Relaxed surfaces of Ca2Pd6Sb (R-3m)

Miller indices refer to the conventional cell with roughly a = 5.5 Å, c = 39.4 Å. A slab's termination, or an adsorbate's site, needn't be the most stable one. Unless it was free, the lattice is the bulk crystal's, which may come from another functional.

A (0001) slab with H added as an adsorbate (Ca4HPd12Sb2), relaxed in RPBE with the first 12 atoms held:
19
Lattice="5.6251 0 0 -2.8126 4.8715 0 0 0 26.0886" pbc="T T F"
Pd 2.813 1.624 6.172
Sb 0 0 6.267
Ca 0 3.248 6.787
Pd 1.409 0.813 8.481
Pd 4.216 0.813 8.481
Pd 2.813 3.245 8.481
Ca 0 3.248 10.45
Pd 0 0 10.74
Sb 2.813 1.624 10.721
Pd 1.408 0.813 12.95
Pd 4.217 0.813 12.95
Pd 2.813 3.245 12.95
Ca 0 3.25 14.517
Pd 0 0.002 15.104
Ca 2.813 1.629 16.094
Pd 0 1.62 17.279
Pd -1.414 4.07 17.281
Pd 1.414 4.07 17.281
H 0 3.252 18.081

A (0001) slab with H added as an adsorbate (Ca4HPd12Sb2), relaxed in RPBE with the first 12 atoms held:
19
Lattice="5.6251 0 0 -2.8126 4.8715 0 0 0 26.0886" pbc="T T F"
Pd 2.813 1.624 6.172
Sb 0 0 6.267
Ca 0 3.248 6.787
Pd 1.409 0.813 8.481
Pd 4.216 0.813 8.481
Pd 2.813 3.245 8.481
Ca 0 3.248 10.45
Pd 0 0 10.74
Sb 2.813 1.624 10.721
Pd 1.408 0.813 12.95
Pd 4.217 0.813 12.95
Pd 2.813 3.245 12.95
Ca 0 3.248 14.431
Pd 0 0 15.109
Ca 2.813 1.624 16.044
Pd 0 1.67 17.259
Pd -1.367 4.037 17.259
Pd 1.367 4.037 17.259
H 0 0 17.979
